Relaxed structures from a DFT study of Cr on Ir's site at the coherent twin boundary on (111) in Ir (Fm-3m)

They can include metastable forms and reference structures, such as a clean host or a free molecule. Learned potentials proposed many of the starting structures, and made any amorphous part.

A guest at one site (CrIr191, net moment 1.4 μB), relaxed in r2SCAN:
192
Lattice="8.1569 -4.7094 0 0 9.4187 0 0 0 35.5277" pbc="T T T"
Ir 6.799 -2.353 0.001
Ir 0.004 0.002 0.003
Ir 2.719 0.013 0.015
Ir 5.434 0.002 0.003
Ir 8.156 -0.003 0.001
Ir 1.371 2.348 0.015
Ir 4.067 2.348 0.015
Ir 6.796 2.357 0.001
Ir 2.719 4.705 0.003
Ir 5.439 4.707 0.001
Ir 1.362 7.065 0.001
Ir 4.076 7.065 0.001
Ir 5.438 -3.14 2.217
Ir 1.372 -0.762 2.217
Ir 4.065 -0.762 2.217
Ir 6.797 -0.785 2.217
Ir 0.026 1.57 2.217
Cr 2.719 1.57 2.214
Ir 5.412 1.57 2.217
Ir 1.373 3.902 2.217
Ir 4.065 3.902 2.217
Ir 6.798 3.925 2.217
Ir 0 6.279 2.217
Ir 2.719 6.279 2.217
Ir 6.799 -3.926 4.436
Ir 2.719 -1.566 4.433
Ir 5.439 -1.567 4.436
Ir 1.37 0.791 4.422
Ir 4.068 0.791 4.422
Ir 6.796 0.783 4.436
Ir 0.003 3.138 4.433
Ir 2.719 3.127 4.422
Ir 5.434 3.138 4.433
Ir 1.362 5.494 4.436
Ir 4.076 5.494 4.436
Ir -0.001 7.851 4.436
Ir 4.079 -2.351 6.644
Ir 6.8 -2.357 6.644
Ir 2.719 0.003 6.644
Ir 1.362 2.353 6.644
Ir 4.076 2.353 6.644
Ir 6.795 2.352 6.644
Ir 0.003 4.708 6.644
Ir 5.435 4.708 6.644
Ir 1.359 7.067 6.644
Ir 5.443 -0.003 6.654
Ir 2.719 4.715 6.654
Ir 8.152 4.707 6.654
Ir 5.438 -3.14 8.875
Ir 1.36 -0.785 8.878
Ir 4.078 -0.785 8.878
Ir 6.795 -0.783 8.873
Ir 0 1.57 8.878
Ir 2.719 1.57 8.873
Ir 5.438 1.57 8.878
Ir 1.359 3.924 8.878
Ir 4.079 3.924 8.878
Ir 6.8 3.926 8.873
Ir 0 6.279 8.875
Ir 2.719 6.276 8.873
Ir 6.797 -2.354 11.105
Ir 0 0 11.107
Ir 2.719 0 11.106
Ir 5.438 0 11.107
Ir 8.156 0 11.105
Ir 1.359 2.355 11.106
Ir 4.078 2.355 11.106
Ir 6.798 2.356 11.105
Ir 2.719 4.709 11.107
Ir 5.439 4.709 11.105
Ir 1.36 7.063 11.105
Ir 4.078 7.063 11.105
Ir 6.797 -3.925 13.315
Ir 2.719 -1.57 13.315
Ir 5.438 -1.57 13.315
Ir 1.359 0.785 13.316
Ir 4.079 0.785 13.316
Ir 6.797 0.785 13.315
Ir 0 3.14 13.315
Ir 2.719 3.14 13.316
Ir 5.438 3.14 13.315
Ir 1.36 5.494 13.315
Ir 4.078 5.494 13.315
Ir 0 7.849 13.315
Ir 5.438 -3.14 15.539
Ir 1.36 -0.785 15.539
Ir 4.078 -0.785 15.539
Ir 6.797 -0.785 15.539
Ir 0 1.57 15.539
Ir 2.719 1.57 15.539
Ir 5.438 1.57 15.539
Ir 1.359 3.924 15.539
Ir 4.079 3.924 15.539
Ir 6.797 3.924 15.539
Ir 0 6.279 15.539
Ir 2.719 6.279 15.539
Ir 4.078 -2.355 17.76
Ir 6.798 -2.355 17.76
Ir 0 0 17.76
Ir 2.719 0 17.76
Ir 5.438 0 17.76
Ir 1.36 2.355 17.76
Ir 4.078 2.355 17.76
Ir 6.797 2.355 17.76
Ir 0 4.709 17.76
Ir 2.719 4.71 17.76
Ir 5.438 4.709 17.76
Ir 1.36 7.064 17.76
Ir 6.797 -3.925 19.981
Ir 2.719 -1.57 19.981
Ir 5.438 -1.57 19.981
Ir 1.359 0.785 19.981
Ir 4.079 0.785 19.981
Ir 6.797 0.785 19.981
Ir 0 3.14 19.981
Ir 2.719 3.14 19.981
Ir 5.438 3.14 19.981
Ir 1.36 5.494 19.981
Ir 4.078 5.494 19.981
Ir 0 7.849 19.981
Ir 5.438 -3.14 22.205
Ir 1.36 -0.785 22.205
Ir 4.078 -0.785 22.205
Ir 6.797 -0.785 22.205
Ir 0 1.57 22.205
Ir 2.719 1.57 22.204
Ir 5.438 1.57 22.205
Ir 1.359 3.924 22.205
Ir 4.079 3.924 22.205
Ir 6.798 3.925 22.205
Ir 0 6.279 22.205
Ir 2.719 6.279 22.205
Ir 4.078 -2.355 24.414
Ir 6.797 -2.355 24.414
Ir 0 0 24.414
Ir 2.719 0 24.413
Ir 5.438 0 24.414
Ir 1.359 2.355 24.413
Ir 4.079 2.355 24.413
Ir 6.797 2.355 24.414
Ir 0 4.709 24.414
Ir 2.719 4.71 24.414
Ir 5.438 4.709 24.414
Ir 1.359 7.064 24.414
Ir 6.797 -3.924 26.644
Ir 2.719 -1.569 26.644
Ir 5.438 -1.57 26.644
Ir 1.36 0.785 26.643
Ir 4.078 0.785 26.643
Ir 6.797 0.785 26.644
Ir 0.001 3.139 26.644
Ir 2.719 3.139 26.643
Ir 5.437 3.139 26.644
Ir 1.359 5.494 26.644
Ir 4.078 5.494 26.644
Ir 0 7.849 26.644
Ir 4.078 -2.355 28.874
Ir 6.797 -2.355 28.874
Ir 2.719 0.001 28.874
Ir 5.439 -0.001 28.875
Ir 1.36 2.354 28.874
Ir 4.078 2.354 28.874
Ir 6.797 2.355 28.874
Ir 0 4.709 28.874
Ir 2.719 4.711 28.875
Ir 5.438 4.709 28.874
Ir 8.155 4.709 28.875
Ir 1.36 7.064 28.874
Ir 5.438 -3.14 31.083
Ir 1.359 -0.785 31.082
Ir 4.079 -0.785 31.082
Ir 6.798 -0.785 31.086
Ir 0 1.569 31.082
Ir 2.719 1.57 31.086
Ir 5.438 1.569 31.082
Ir 1.36 3.924 31.082
Ir 4.078 3.924 31.082
Ir 6.796 3.924 31.086
Ir 0 6.279 31.083
Ir 2.719 6.28 31.086
Ir 6.8 -3.922 33.308
Ir 5.435 -1.569 33.308
Ir 8.152 -1.567 33.298
Ir 1.361 0.786 33.309
Ir 4.077 0.786 33.309
Ir 6.795 0.787 33.308
Ir 2.719 3.137 33.309
Ir 5.443 3.142 33.298
Ir 1.359 5.491 33.308
Ir 4.079 5.491 33.308
Ir 2.719 7.843 33.298
Ir 0.003 7.85 33.308

A guest at one site (CrIr191, net moment 1.3 μB), relaxed in r2SCAN:
192
Lattice="8.1569 -4.7094 0 0 9.4187 0 0 0 35.5277" pbc="T T T"
Ir 4.078 -2.355 -0.001
Ir 6.797 -2.355 -0.001
Ir 2.719 0.001 -0.001
Ir 5.44 -0.001 0.002
Ir 1.36 2.354 -0.001
Ir 4.078 2.354 -0.001
Ir 6.797 2.355 -0.001
Ir 0 4.709 -0.001
Ir 2.719 4.711 0.002
Ir 5.438 4.709 -0.001
Ir 8.155 4.708 0.002
Ir 1.36 7.064 -0.001
Ir 5.438 -3.14 2.22
Ir 1.36 -0.784 2.219
Ir 4.078 -0.784 2.219
Ir 6.798 -0.785 2.223
Ir 0.001 1.57 2.219
Ir 2.719 1.57 2.224
Ir 5.437 1.57 2.219
Ir 1.36 3.924 2.219
Ir 4.078 3.924 2.219
Ir 6.797 3.924 2.223
Ir 0 6.279 2.22
Ir 2.719 6.28 2.223
Ir 6.799 -3.922 4.447
Ir 5.435 -1.569 4.447
Ir 8.151 -1.566 4.434
Ir 1.361 0.786 4.449
Ir 4.076 0.786 4.449
Ir 6.796 0.787 4.447
Ir 2.719 3.137 4.449
Ir 5.444 3.143 4.434
Ir 1.359 5.492 4.447
Ir 4.079 5.492 4.447
Ir 0.003 7.849 4.447
Ir 2.719 7.842 4.434
Ir 4.076 -2.352 6.655
Ir 6.801 -2.353 6.655
Ir 0.005 0.003 6.656
Ir 2.719 0.014 6.674
Ir 5.433 0.003 6.656
Ir 1.372 2.348 6.674
Ir 4.066 2.348 6.674
Ir 6.794 2.356 6.655
Ir 0 4.706 6.655
Ir 2.719 4.704 6.656
Ir 5.437 4.706 6.655
Ir 1.362 7.066 6.655
Ir 5.438 -3.14 8.878
Ir 1.368 -0.766 8.878
Ir 4.07 -0.766 8.878
Ir 6.795 -0.784 8.878
Ir 0.021 1.567 8.878
Cr 2.719 1.57 8.878
Ir 5.417 1.567 8.878
Ir 1.372 3.908 8.878
Ir 4.066 3.908 8.878
Ir 6.799 3.926 8.878
Ir 0 6.279 8.878
Ir 2.719 6.277 8.878
Ir 4.076 -2.352 11.102
Ir 6.801 -2.353 11.102
Ir 0.005 0.003 11.101
Ir 2.719 0.014 11.082
Ir 5.433 0.003 11.101
Ir 1.372 2.348 11.082
Ir 4.066 2.348 11.082
Ir 6.794 2.356 11.102
Ir 0 4.706 11.102
Ir 2.719 4.704 11.101
Ir 5.437 4.706 11.102
Ir 1.362 7.066 11.102
Ir 6.799 -3.922 13.31
Ir 5.435 -1.569 13.31
Ir 8.151 -1.566 13.323
Ir 1.361 0.786 13.308
Ir 4.076 0.786 13.308
Ir 6.796 0.787 13.31
Ir 2.719 3.137 13.308
Ir 5.444 3.143 13.323
Ir 1.359 5.492 13.31
Ir 4.079 5.492 13.31
Ir 0.003 7.849 13.31
Ir 2.719 7.842 13.323
Ir 5.438 -3.14 15.537
Ir 1.36 -0.784 15.537
Ir 4.078 -0.784 15.537
Ir 6.798 -0.785 15.534
Ir 0.001 1.57 15.537
Ir 2.719 1.57 15.532
Ir 5.437 1.57 15.537
Ir 1.36 3.924 15.537
Ir 4.078 3.924 15.537
Ir 6.797 3.924 15.534
Ir 0 6.279 15.537
Ir 2.719 6.28 15.534
Ir 4.078 -2.355 17.758
Ir 6.797 -2.355 17.758
Ir 2.719 0.001 17.757
Ir 5.44 -0.001 17.755
Ir 1.36 2.354 17.757
Ir 4.078 2.354 17.757
Ir 6.797 2.355 17.758
Ir 0 4.709 17.758
Ir 2.719 4.711 17.755
Ir 5.438 4.709 17.758
Ir 8.155 4.708 17.755
Ir 1.36 7.064 17.758
Ir 6.797 -3.924 19.978
Ir 2.719 -1.569 19.978
Ir 5.438 -1.57 19.978
Ir 1.36 0.785 19.979
Ir 4.078 0.785 19.979
Ir 6.797 0.785 19.978
Ir 0 3.139 19.978
Ir 2.719 3.139 19.979
Ir 5.438 3.139 19.978
Ir 1.359 5.494 19.978
Ir 4.078 5.494 19.978
Ir 0 7.849 19.978
Ir 5.438 -3.14 22.202
Ir 1.359 -0.785 22.202
Ir 4.078 -0.785 22.202
Ir 6.797 -0.785 22.201
Ir 0 1.57 22.202
Ir 2.719 1.57 22.204
Ir 5.438 1.57 22.202
Ir 1.359 3.924 22.202
Ir 4.078 3.924 22.202
Ir 6.798 3.925 22.201
Ir 0 6.279 22.202
Ir 2.719 6.279 22.201
Ir 4.078 -2.355 24.412
Ir 6.797 -2.355 24.412
Ir 0 0 24.412
Ir 2.719 0 24.412
Ir 5.438 0 24.412
Ir 1.359 2.355 24.412
Ir 4.078 2.355 24.412
Ir 6.797 2.355 24.412
Ir 0 4.709 24.412
Ir 2.719 4.71 24.412
Ir 5.438 4.709 24.412
Ir 1.36 7.064 24.412
Ir 6.797 -3.925 26.642
Ir 2.719 -1.57 26.642
Ir 5.438 -1.57 26.642
Ir 1.36 0.785 26.642
Ir 4.078 0.785 26.642
Ir 6.798 0.785 26.642
Ir 0 3.14 26.642
Ir 2.719 3.139 26.642
Ir 5.438 3.14 26.642
Ir 1.359 5.495 26.642
Ir 4.079 5.495 26.642
Ir 0 7.849 26.642
Ir 4.078 -2.355 28.873
Ir 6.797 -2.355 28.873
Ir 0 0 28.873
Ir 2.719 0 28.873
Ir 5.438 0 28.873
Ir 1.359 2.355 28.873
Ir 4.078 2.355 28.873
Ir 6.797 2.355 28.873
Ir 0 4.709 28.873
Ir 2.719 4.71 28.873
Ir 5.438 4.709 28.873
Ir 1.36 7.064 28.873
Ir 5.438 -3.14 31.082
Ir 1.359 -0.785 31.082
Ir 4.078 -0.785 31.082
Ir 6.797 -0.785 31.083
Ir 0 1.57 31.082
Ir 2.719 1.57 31.081
Ir 5.438 1.57 31.082
Ir 1.359 3.924 31.082
Ir 4.078 3.924 31.082
Ir 6.798 3.925 31.083
Ir 0 6.279 31.082
Ir 2.719 6.279 31.083
Ir 6.797 -3.924 33.307
Ir 2.719 -1.569 33.306
Ir 5.438 -1.57 33.307
Ir 1.36 0.785 33.306
Ir 4.078 0.785 33.306
Ir 6.797 0.785 33.307
Ir 0 3.139 33.306
Ir 2.719 3.139 33.306
Ir 5.438 3.139 33.306
Ir 1.359 5.494 33.307
Ir 4.078 5.494 33.307
Ir 0 7.849 33.307

A guest at one site (CrIr191, net moment 1.3 μB), relaxed in r2SCAN:
192
Lattice="8.1569 -4.7094 0 0 9.4187 0 0 0 35.5277" pbc="T T T"
Ir 4.079 -2.355 0.003
Ir 6.798 -2.354 -0.002
Ir 0 0 0.003
Ir 2.719 -0.001 -0.002
Ir 5.438 0 0
Ir 1.359 2.355 -0.002
Ir 4.077 2.354 0.003
Ir 6.797 2.355 -0.002
Ir 0 4.711 0.003
Ir 2.719 4.709 0
Ir 5.438 4.709 -0.002
Ir 1.36 7.064 -0.002
Ir 5.434 -3.137 2.212
Ir 1.357 -0.784 2.223
Ir 4.076 -0.783 2.222
Ir 6.797 -0.788 2.222
Ir 0 1.567 2.223
Ir 2.723 1.572 2.212
Ir 5.441 1.571 2.222
Ir 1.36 3.921 2.222
Ir 4.081 3.927 2.222
Ir 6.8 3.926 2.223
Ir 0 6.274 2.212
Ir 2.716 6.28 2.222
Ir 2.715 -1.568 4.448
Ir 5.437 -1.572 4.446
Ir 4.077 0.787 4.446
Ir 6.799 0.785 4.446
Ir 0 3.135 4.448
Ir 2.72 3.138 4.446
Ir 5.442 3.142 4.448
Ir 1.357 5.495 4.446
Ir 4.08 5.496 4.446
Ir 6.808 -3.931 4.458
Ir 1.349 0.779 4.458
Ir 0 7.862 4.458
Ir 4.079 -2.355 6.651
Ir 6.811 -2.379 6.65
Cr 0 0 6.667
Ir 2.691 0 6.65
Ir 5.438 0 6.651
Ir 1.345 2.33 6.65
Ir 4.078 2.354 6.651
Ir 6.812 2.379 6.65
Ir 0 4.71 6.651
Ir 2.719 4.709 6.651
Ir 5.466 4.709 6.65
Ir 1.345 7.088 6.65
Ir 5.441 -3.141 8.873
Ir 1.355 -0.782 8.858
Ir 4.077 -0.785 8.875
Ir 6.798 -0.786 8.875
Ir 0 1.565 8.858
Ir 2.716 1.568 8.873
Ir 5.438 1.571 8.875
Ir 1.359 3.924 8.875
Ir 4.079 3.924 8.875
Ir 6.802 3.927 8.858
Ir 0 6.283 8.873
Ir 2.719 6.28 8.875
Ir 4.078 -2.354 11.105
Ir 6.795 -2.356 11.104
Ir 0 0 11.091
Ir 2.719 0.002 11.104
Ir 5.438 0 11.104
Ir 1.361 2.353 11.104
Ir 4.079 2.355 11.105
Ir 6.799 2.354 11.104
Ir 0 4.708 11.105
Ir 2.719 4.709 11.104
Ir 5.438 4.712 11.104
Ir 1.357 7.063 11.104
Ir 6.799 -3.925 13.312
Ir 2.718 -1.569 13.313
Ir 5.437 -1.57 13.313
Ir 1.358 0.784 13.312
Ir 4.078 0.785 13.313
Ir 6.798 0.785 13.313
Ir 0 3.138 13.313
Ir 2.719 3.139 13.313
Ir 5.439 3.14 13.313
Ir 1.359 5.494 13.313
Ir 4.078 5.495 13.313
Ir 0 7.85 13.312
Ir 5.438 -3.14 15.537
Ir 1.359 -0.785 15.537
Ir 4.079 -0.785 15.536
Ir 6.797 -0.784 15.536
Ir 0 1.57 15.537
Ir 2.719 1.57 15.537
Ir 5.437 1.569 15.536
Ir 1.36 3.925 15.536
Ir 4.078 3.924 15.536
Ir 6.797 3.924 15.537
Ir 0 6.279 15.537
Ir 2.719 6.279 15.536
Ir 4.079 -2.355 17.757
Ir 6.797 -2.355 17.758
Ir 0 0 17.758
Ir 2.719 0 17.758
Ir 5.438 0 17.757
Ir 1.359 2.354 17.758
Ir 4.078 2.354 17.757
Ir 6.797 2.355 17.758
Ir 0 4.71 17.757
Ir 2.719 4.709 17.757
Ir 5.438 4.709 17.758
Ir 1.359 7.064 17.758
Ir 6.797 -3.925 19.98
Ir 2.719 -1.57 19.979
Ir 5.438 -1.57 19.979
Ir 1.359 0.785 19.98
Ir 4.078 0.785 19.979
Ir 6.797 0.785 19.979
Ir 0 3.14 19.979
Ir 2.719 3.14 19.979
Ir 5.438 3.139 19.979
Ir 1.36 5.494 19.979
Ir 4.078 5.494 19.979
Ir 0 7.849 19.98
Ir 5.438 -3.14 22.203
Ir 1.359 -0.785 22.203
Ir 4.078 -0.785 22.203
Ir 6.797 -0.785 22.203
Ir 0 1.57 22.203
Ir 2.719 1.57 22.203
Ir 5.438 1.57 22.203
Ir 1.359 3.925 22.203
Ir 4.078 3.924 22.203
Ir 6.798 3.925 22.203
Ir 0 6.279 22.203
Ir 2.719 6.279 22.203
Ir 4.079 -2.355 24.413
Ir 6.797 -2.355 24.413
Ir 0 0 24.412
Ir 2.719 0 24.413
Ir 5.438 0 24.413
Ir 1.36 2.355 24.413
Ir 4.078 2.355 24.413
Ir 6.797 2.355 24.413
Ir 0 4.709 24.413
Ir 2.719 4.709 24.413
Ir 5.438 4.709 24.413
Ir 1.36 7.064 24.413
Ir 6.798 -3.925 26.643
Ir 2.719 -1.57 26.643
Ir 5.438 -1.57 26.643
Ir 1.359 0.785 26.643
Ir 4.078 0.785 26.643
Ir 6.797 0.785 26.643
Ir 0 3.14 26.643
Ir 2.719 3.139 26.643
Ir 5.438 3.14 26.643
Ir 1.359 5.494 26.643
Ir 4.079 5.494 26.643
Ir 0 7.849 26.643
Ir 4.078 -2.355 28.874
Ir 6.797 -2.354 28.873
Ir 0 0 28.873
Ir 2.719 0 28.873
Ir 5.438 0 28.873
Ir 1.36 2.355 28.873
Ir 4.079 2.355 28.874
Ir 6.797 2.354 28.873
Ir 0 4.709 28.874
Ir 2.719 4.709 28.873
Ir 5.438 4.709 28.873
Ir 1.36 7.064 28.873
Ir 5.438 -3.14 31.083
Ir 1.359 -0.785 31.082
Ir 4.078 -0.785 31.083
Ir 6.797 -0.785 31.083
Ir 0 1.569 31.082
Ir 2.719 1.57 31.083
Ir 5.438 1.57 31.083
Ir 1.359 3.924 31.083
Ir 4.078 3.924 31.083
Ir 6.798 3.925 31.082
Ir 0 6.28 31.083
Ir 2.719 6.279 31.083
Ir 6.798 -3.925 33.307
Ir 2.72 -1.57 33.308
Ir 5.438 -1.57 33.306
Ir 1.359 0.785 33.307
Ir 4.078 0.785 33.306
Ir 6.798 0.785 33.306
Ir 0 3.141 33.308
Ir 2.719 3.139 33.306
Ir 5.437 3.139 33.308
Ir 1.359 5.494 33.306
Ir 4.078 5.495 33.306
Ir 0 7.849 33.307

A guest at one site (CrIr191, net moment 1.2 μB), relaxed in r2SCAN:
192
Lattice="8.1569 -4.7094 0 0 9.4187 0 0 0 35.5277" pbc="T T T"
Ir 4.075 -2.354 0.002
Ir 0.002 0.001 0.002
Ir 2.717 0.001 0.002
Ir 5.436 0.002 0.002
Ir 1.359 2.352 0.002
Ir 6.8 2.356 0.002
Ir -0.001 4.706 0.002
Ir 2.72 4.706 0.002
Ir 5.44 4.711 0.002
Ir 5.44 -3.138 2.221
Ir 1.359 -0.772 2.236
Ir 4.075 -0.783 2.223
Ir 6.796 -0.787 2.221
Ir 0.011 1.563 2.236
Ir 2.708 1.563 2.236
Ir 5.436 1.572 2.221
Ir 1.359 3.92 2.223
Ir 4.079 3.922 2.221
Ir 6.801 3.926 2.223
Ir 0.003 6.28 2.221
Ir 2.716 6.28 2.221
Ir 6.824 -3.924 4.44
Ir 5.438 -1.57 4.44
Ir 2.705 -1.547 4.44
Cr 1.359 0.785 4.44
Ir 4.052 0.785 4.44
Ir 6.797 0.785 4.44
Ir 0.013 3.117 4.44
Ir 2.706 3.117 4.44
Ir 5.438 3.14 4.44
Ir 1.359 5.494 4.44
Ir 4.078 5.494 4.44
Ir 0.014 7.871 4.44
Ir 4.079 -2.352 6.645
Ir 6.801 -2.357 6.642
Ir 0.015 0.009 6.629
Ir 2.704 0.009 6.629
Ir 5.436 -0.002 6.645
Ir 1.359 2.337 6.629
Ir 4.075 2.353 6.642
Ir 6.797 2.358 6.645
Ir 0.003 4.708 6.645
Ir 2.716 4.708 6.645
Ir 5.44 4.707 6.645
Ir 1.359 7.068 6.642
Ir 5.439 -3.141 8.873
Ir 1.359 -0.785 8.873
Ir 4.081 -0.786 8.886
Ir 6.8 -0.785 8.873
Ir 0 1.57 8.873
Ir 2.719 1.57 8.873
Ir 5.436 1.568 8.873
Ir 1.359 3.928 8.886
Ir 4.076 3.924 8.873
Ir 6.795 3.923 8.886
Ir -0.001 6.281 8.873
Ir 2.72 6.281 8.873
Ir 4.079 -2.355 11.106
Ir 6.798 -2.355 11.105
Ir 0 0 11.103
Ir 2.719 0 11.103
Ir 5.438 -0.001 11.106
Ir 1.359 2.354 11.103
Ir 4.078 2.354 11.105
Ir 6.797 2.355 11.106
Ir 0 4.71 11.106
Ir 2.719 4.71 11.106
Ir 5.437 4.709 11.106
Ir 1.359 7.064 11.105
Ir 6.798 -3.924 13.315
Ir 2.718 -1.569 13.315
Ir 5.438 -1.57 13.315
Ir 1.359 0.785 13.314
Ir 4.078 0.785 13.315
Ir 6.797 0.785 13.312
Ir 0 3.139 13.315
Ir 2.719 3.139 13.315
Ir 5.438 3.14 13.315
Ir 1.359 5.494 13.315
Ir 4.078 5.494 13.312
Ir 0.001 7.849 13.315
Ir 5.438 -3.14 15.538
Ir 1.359 -0.785 15.538
Ir 4.079 -0.785 15.538
Ir 6.798 -0.785 15.538
Ir 0 1.57 15.538
Ir 2.719 1.57 15.538
Ir 5.438 1.57 15.538
Ir 1.359 3.925 15.538
Ir 4.078 3.924 15.538
Ir 6.797 3.924 15.538
Ir 0 6.279 15.538
Ir 2.719 6.279 15.538
Ir 4.078 -2.355 17.759
Ir 6.798 -2.355 17.759
Ir 0 0 17.759
Ir 2.719 0 17.759
Ir 5.438 0 17.759
Ir 1.359 2.355 17.759
Ir 4.078 2.355 17.759
Ir 6.797 2.355 17.759
Ir 0 4.709 17.759
Ir 2.719 4.709 17.759
Ir 5.438 4.709 17.759
Ir 1.359 7.064 17.759
Ir 6.797 -3.924 19.98
Ir 2.719 -1.57 19.98
Ir 5.438 -1.57 19.98
Ir 1.359 0.785 19.981
Ir 4.079 0.785 19.98
Ir 6.797 0.785 19.98
Ir 0 3.14 19.98
Ir 2.719 3.14 19.98
Ir 5.438 3.14 19.98
Ir 1.359 5.494 19.98
Ir 4.078 5.494 19.98
Ir 0 7.849 19.98
Ir 5.438 -3.14 22.204
Ir 1.359 -0.785 22.204
Ir 4.078 -0.785 22.204
Ir 6.797 -0.785 22.204
Ir 0 1.57 22.204
Ir 2.719 1.57 22.204
Ir 5.438 1.57 22.204
Ir 1.359 3.924 22.204
Ir 4.078 3.924 22.204
Ir 6.797 3.924 22.204
Ir 0 6.279 22.204
Ir 2.719 6.279 22.204
Ir 4.078 -2.355 24.414
Ir 6.797 -2.355 24.413
Ir 0 0 24.413
Ir 2.719 0 24.413
Ir 5.438 0 24.414
Ir 1.359 2.355 24.413
Ir 4.079 2.355 24.413
Ir 6.797 2.355 24.414
Ir 0 4.709 24.414
Ir 2.719 4.709 24.414
Ir 5.438 4.709 24.414
Ir 1.359 7.064 24.413
Ir 6.797 -3.924 26.643
Ir 2.719 -1.57 26.643
Ir 5.438 -1.57 26.645
Ir 1.359 0.785 26.643
Ir 4.078 0.785 26.643
Ir 6.797 0.785 26.643
Ir 0 3.139 26.643
Ir 2.719 3.139 26.643
Ir 5.438 3.14 26.645
Ir 1.359 5.494 26.645
Ir 4.078 5.494 26.643
Ir 0 7.849 26.643
Ir 4.079 -2.355 28.874
Ir 6.798 -2.355 28.874
Ir 0 0 28.873
Ir 2.719 0 28.873
Ir 5.438 0 28.874
Ir 1.359 2.354 28.873
Ir 4.078 2.355 28.874
Ir 6.797 2.355 28.874
Ir 0 4.709 28.874
Ir 2.719 4.709 28.874
Ir 5.438 4.709 28.874
Ir 1.359 7.064 28.874
Ir 5.438 -3.139 31.083
Ir 1.359 -0.784 31.083
Ir 4.079 -0.786 31.085
Ir 6.797 -0.785 31.083
Ir 0 1.57 31.083
Ir 2.719 1.57 31.083
Ir 5.438 1.57 31.083
Ir 1.359 3.926 31.085
Ir 4.079 3.924 31.083
Ir 6.796 3.924 31.085
Ir 0 6.279 31.083
Ir 2.719 6.279 31.083
Ir 6.797 -3.925 33.305
Ir 2.719 -1.57 33.305
Ir 5.439 -1.57 33.309
Ir 1.359 0.785 33.31
Ir 4.078 0.785 33.305
Ir 6.797 0.785 33.307
Ir 0 3.14 33.305
Ir 2.719 3.14 33.305
Ir 5.437 3.139 33.309
Ir 1.359 5.495 33.309
Ir 4.078 5.494 33.307
Ir 0 7.849 33.305
Ir 6.793 -2.352 35.519
Ir 4.083 2.357 35.519
Ir 1.359 7.059 35.519
